Relaxed surfaces of CsCu2Sb (C2/m)

Miller indices refer to the conventional cell with roughly a = 7.8 Å, b = 4.5 Å, c = 14.2 Å, beta = 93.2°. A slab's termination, or an adsorbate's site, needn't be the most stable one. Unless it was free, the lattice is the bulk crystal's, which may come from another functional.

A (001) slab (2 Cs, 4 Cu and 2 Sb atoms), relaxed in r2SCAN+rVV10:
8
Lattice="4.3193 0 0 -2.1596 3.8251 0 0 0 25.598" pbc="T T F"
Cs 0 2.052 8.249
Sb 2.16 3.395 10.9
Cu 2.16 0.857 11.586
Cu 0 2.133 12.064
Cu 2.16 2.529 13.534
Cu 0 3.806 14.012
Sb 0 1.268 14.698
Cs 2.16 2.611 17.349
